Relaxed surfaces of Hf12O23 (P1)

Miller indices refer to the conventional cell with roughly a = 7.2 Å, b = 7.4 Å, c = 8.5 Å, alpha = 87.2°, beta = 94.6°, gamma = 114.4°. A slab's termination, or an adsorbate's site, needn't be the most stable one. Unless it was free, the lattice is the bulk crystal's, which may come from another functional.

A (021) slab (48 Hf and 92 O atoms), relaxed in r2SCAN with the first 60 atoms held:
140
Lattice="7.2798 0 0 -1.685 18.0405 0 0 0 26.9342" pbc="T T F"
O 5.794 4.986 11.236
O 2.821 10.999 11.234
O -0.175 17.003 11.232
Hf 3.362 0.153 11.546
Hf 4.679 12.186 11.548
Hf 0.385 6.19 11.56
O 5.271 0.88 11.702
O 2.275 6.902 11.679
O -0.691 12.915 11.659
Hf 5.202 3.017 11.816
Hf 2.2 9.027 11.815
Hf -0.757 15.043 11.826
Hf -0.033 0.42 11.97
Hf 4.256 6.443 11.972
Hf 1.281 12.436 11.971
O -0.103 2.55 12.117
O 4.197 8.554 12.099
O 1.216 14.57 12.098
Hf 1.805 3.269 12.245
Hf 6.107 9.271 12.24
Hf 3.116 15.3 12.25
O 0.675 10.446 12.528
O 3.664 4.463 12.56
O 4.967 16.532 12.597
O 6.185 7.137 12.717
O 1.852 1.086 12.766
O 3.18 13.117 12.759
O 0.858 4.959 13.137
O 5.163 10.986 13.135
O 2.126 16.98 13.13
O 4.938 2.653 13.805
O 1.956 8.679 13.815
O -1.036 14.68 13.797
O 3.922 6.544 14.19
O 0.912 12.525 14.178
O 2.118 3.16 14.382
O 6.401 9.164 14.381
O 3.406 15.187 14.385
Hf 3.976 4.347 14.697
Hf 0.974 10.354 14.695
Hf 5.276 16.391 14.709
O 5.885 5.076 14.808
O -0.114 17.104 14.828
O 2.883 11.081 14.85
Hf 1.497 1.187 14.963
Hf 5.819 7.204 14.975
Hf 2.814 13.219 14.964
Hf 0.577 4.597 15.119
Hf 4.858 10.621 15.119
Hf 1.867 16.645 15.12
O 3.494 0.715 15.248
O 0.512 6.731 15.247
O 4.789 12.752 15.265
Hf 5.403 1.431 15.389
Hf 2.412 7.46 15.399
Hf -0.583 13.47 15.393
O -0.029 2.607 15.677
O 4.263 8.693 15.745
O 1.275 14.665 15.708
O 3.797 17.338 15.865
O 0.674 0.359 7.529
O 4.979 6.391 7.527
O 1.989 12.376 7.516
O 5.097 0.916 8.041
O -0.23 4.125 7.977
O 4.042 10.103 7.968
O 2.103 6.89 8.069
O -0.907 12.913 8.054
Hf 7.093 1.897 8.394
O 1.769 2.704 8.407
Hf 4.079 7.895 8.402
Hf 1.1 13.892 8.391
O 2.997 14.771 8.429
O 6.029 8.707 8.514
O 4.918 16.31 8.612
O 3.617 4.299 8.651
Hf 1.588 4.833 8.672
O 0.605 10.318 8.667
Hf 5.855 10.835 8.676
Hf 2.889 16.89 8.687
Hf 3.687 2.187 8.934
Hf 4.979 14.228 8.923
Hf 5.494 5.122 8.963
Hf 0.687 8.203 8.958
Hf 2.498 11.123 8.954
Hf -0.489 17.139 8.963
O 3.045 0.229 9.435
O 0.036 6.3 9.495
O 4.329 12.284 9.454
O -0.442 14.966 9.607
O 5.516 2.91 9.665
O 2.492 8.925 9.681
O 0.266 0.813 10.006
O 4.485 6.784 10
O 1.532 12.806 10
O 1.441 4.497 10.629
O 5.721 10.513 10.642
O 2.753 16.539 10.643
O 3.284 2.317 11.011
O 4.608 14.38 11.008
O 2.494 5.29 15.925
O -0.504 11.3 15.927
O 4.364 3.126 16.313
O 1.339 9.124 16.307
O 5.653 15.148 16.315
O 1.266 0.814 16.949
O 5.558 6.818 16.931
O 2.542 12.832 16.94
O 0.272 4.684 17.273
O 1.575 16.732 17.276
O 5.733 1.344 17.485
O 2.738 7.364 17.491
O -0.264 13.379 17.492
Hf 0.294 2.481 17.999
Hf 2.1 5.422 17.996
Hf 4.596 8.512 17.987
Hf -0.923 11.409 17.98
Hf 1.578 14.516 17.988
Hf 3.401 17.454 17.984
Hf 4.21 2.787 18.275
O 2.177 3.305 18.293
Hf 1.217 8.807 18.266
O -0.819 9.309 18.276
Hf 5.505 14.815 18.264
O 3.473 15.333 18.274
O 4.025 4.91 18.508
Hf 5.985 5.717 18.546
O 1.018 10.9 18.52
O 5.324 16.94 18.489
Hf 0.01 17.745 18.545
Hf 2.968 11.741 18.551
O 4.934 12.663 18.827
O 3.69 0.693 18.899
O 0.696 6.707 18.893
O 3.07 9.57 18.91
O 6.023 3.499 18.988
O 0.037 15.539 18.981
O 0.816 1.224 19.431
O 5.121 7.234 19.425
O 2.099 13.263 19.431

A (011) slab (24 Hf and 46 O atoms), relaxed in r2SCAN with the first 25 atoms held:
70
Lattice="7.2798 0 0 -2.3884 10.676 0 0 0 25.8341" pbc="T T F"
O 5.568 5.827 11.29
Hf 4.589 1.64 11.594
O 1.353 7.626 11.821
Hf 1.215 1.998 11.929
O 3.063 3.206 11.858
O 6.586 1.272 12.006
O 2.275 10.246 12.091
O -1.486 8.284 12.233
Hf 0.385 9.53 12.188
O 0.272 3.901 12.279
Hf 4.256 9.894 12.506
O 3.301 5.68 12.82
O 1.294 0.1 13.014
Hf 5.202 6.574 13.367
O 4.344 1.897 13.608
Hf 1.805 6.941 13.703
O 3.664 8.175 13.652
O -0.103 6.217 13.793
O 5.271 4.498 13.889
O 1.51 2.527 14.006
Hf 3.362 3.757 13.955
O 0.858 8.819 14.058
Hf -0.033 4.137 14.281
O 3.922 10.644 14.596
O 1.852 5.009 14.846
O 6.418 1.36 7.566
O 3.007 1.845 7.938
Hf 0.928 2.23 8.18
O -0.493 3.812 8.341
O 4.997 8.51 8.254
Hf 4.967 2.78 8.507
O 2.102 9.19 8.636
Hf 4.027 10.135 8.646
O 3.852 4.389 8.725
O 1.1 0.327 8.756
Hf 3.086 0.018 9.102
O -0.219 6.581 9.357
O 4.86 0.959 9.586
Hf 1.578 7.428 9.871
O 0.922 2.71 10.06
O 3.586 6.97 10.085
Hf 5.487 7.756 10.057
O 0.045 9.049 10.178
Hf -0.19 4.637 10.319
O 1.704 5.343 10.295
O 5.291 3.313 10.497
O 4.439 9.612 10.515
Hf 3.678 4.93 10.636
Hf 0.926 0.848 15.237
O 6.543 2.522 15.398
O 4.975 6.824 15.374
O 2.896 0.416 15.539
Hf 4.782 1.159 15.581
O 2.13 7.44 15.732
O 3.616 3.07 15.84
Hf 3.969 8.719 15.817
O -1.38 9.461 15.774
Hf 0.629 9.022 16.001
O 2.414 9.895 16.533
Hf 1.466 5.701 16.773
O 0.775 1.394 17.121
Hf 5.387 6.354 17.24
O 0.065 7.145 17.223
O 3.451 5.463 17.25
Hf -0.317 3.034 17.362
O 5.065 1.969 17.543
O 4.47 7.998 17.637
Hf 3.682 3.532 17.71
O 1.548 3.928 17.962
O 5.535 4.429 18.198

A (001) slab (24 Hf and 46 O atoms), relaxed in r2SCAN with the first 31 atoms held:
70
Lattice="7.2798 0 0 -3.0918 6.7254 0 0 0 31.483" pbc="T T F"
O 2.122 2.983 12.029
O -1.287 4.038 12.225
O 0.903 6.395 12.451
O 3.741 5.667 12.719
O 6.338 1.44 13.144
O 1.864 0.726 13.405
O 4.086 3.046 13.621
O 0.677 4.147 13.818
Hf -1.222 3.169 14.179
Hf 2.176 2.686 14.264
Hf 0.005 0.011 14.413
Hf 0.311 6.247 14.497
O -1.591 5.267 14.87
O 2.286 6.365 15.04
O 0.318 1.975 15.265
O 3.139 1.256 15.537
O 2.66 3.75 15.946
O 5.451 2.993 16.238
O 0.38 5.39 16.459
O 4.241 6.459 16.64
Hf 2.355 5.479 16.984
Hf -1.529 4.989 17.085
Hf 3.604 2.31 17.237
Hf -0.303 1.826 17.316
O 1.694 1.926 17.859
O 3.898 4.276 18.089
O -0.547 3.576 18.344
O -1.081 6.045 18.777
O 1.76 5.389 19.009
O -0.228 0.953 19.258
O 3.682 2.007 19.402
O 3.32 3.545 7.6
O -1.089 2.76 7.911
O 1.006 5.418 7.945
O -2.546 6.272 8.127
Hf 2.956 5.237 8.534
Hf -0.719 4.788 8.654
Hf 4.304 2.304 8.801
Hf 0.31 1.518 8.883
O 2.41 1.55 9.274
O 4.619 4.095 9.715
O 0.296 3.427 9.859
O -0.455 5.807 10.38
O 2.456 5.202 10.555
O 0.446 0.851 10.832
O 4.348 1.831 10.952
Hf 2.454 0.878 11.305
Hf 5.835 0.407 11.443
Hf 0.609 4.43 11.606
Hf 4.017 3.958 11.712
Hf 1.757 1.057 19.762
Hf 5.17 0.601 19.874
Hf -0.052 4.625 20.043
Hf 3.319 4.14 20.171
O 1.456 3.165 20.468
O 5.329 4.149 20.672
O 0.191 6.586 20.904
O 3.1 5.9 21.112
O 5.492 1.598 21.617
O 1.124 0.92 21.757
O 3.355 3.414 22.218
O 0.038 4.328 22.272
Hf 5.41 3.451 22.607
Hf 1.427 2.681 22.691
Hf 6.479 0.182 22.865
Hf -0.315 6.481 22.937
O -2.153 5.489 23.351
O 1.635 6.346 23.549
O -0.459 2.156 23.621
O 2.433 1.453 23.88

A (10-1) slab (24 Hf and 46 O atoms), relaxed in r2SCAN with the first 26 atoms held:
70
Lattice="7.402 0 0 -2.5698 10.393 0 0 0 25.6202" pbc="T T F"
Hf 5.422 7.072 10.968
O 4.38 2.896 11.07
O 1.316 8.656 11.846
Hf 0.263 4.502 11.963
O 6.902 0.092 12.34
O -0.505 2.624 12.257
Hf 3.656 4.405 12.26
O 5.714 5.299 12.332
O 1.922 5.827 12.344
O 3.155 0.621 12.389
Hf 5.205 1.492 12.443
O 1.961 3.294 12.449
Hf 1.189 1.424 12.745
O 4.951 7.648 12.875
O 4.462 3.014 13.635
Hf 0.858 9.247 13.746
O 0.075 7.37 14.036
Hf 4.24 9.175 14.048
O 5.08 0.19 14.147
O -1.103 10.053 14.085
O 0.178 4.827 14.189
O 3.705 5.341 14.231
Hf 5.8 6.261 14.26
O 2.551 8.062 14.272
Hf 1.801 6.17 14.562
O 0.756 2.024 14.656
O 0.619 3.68 7.522
O 3.166 3.424 8.569
O 5.586 3.961 8.696
Hf -0.063 5.151 8.667
Hf 3.9 5.288 8.653
O 1.961 6.015 8.68
O 5.58 6.446 8.659
O 3.1 1.007 8.813
O 6.805 1.246 8.788
Hf 1.337 2.368 8.822
Hf 4.777 2.175 9.206
O 1.133 8.574 9.291
O 0.662 3.81 10.064
O 3.752 8.226 10.28
Hf 4.445 10.18 10.258
Hf 0.46 10.035 10.4
Hf 1.919 7.246 10.48
O 5.079 0.521 10.554
O 1.255 1.069 10.598
O 3.812 5.678 10.583
O -0.05 6.209 10.602
O -1.281 8.937 10.561
O 4.999 7.755 15.484
Hf 3.985 3.621 15.613
O 5.659 4.983 15.929
O 0.765 9.615 15.896
O 4.361 10.161 15.921
O 3.316 1.736 15.971
Hf 0.075 3.442 15.985
Hf 1.558 0.67 16.098
Hf 4.996 0.498 16.227
O 5.688 2.439 16.246
O 1.403 6.871 16.489
O 0.923 2.149 17.196
Hf 4.603 8.503 17.317
Hf 0.605 8.354 17.571
O 3.845 4.2 17.712
O 0.144 4.686 17.735
O 2.636 9.418 17.679
O -1.119 9.677 17.674
Hf 2.145 5.425 17.758
Hf 5.573 5.409 17.888
O 3.851 6.696 17.932
O -1.097 7.249 17.93
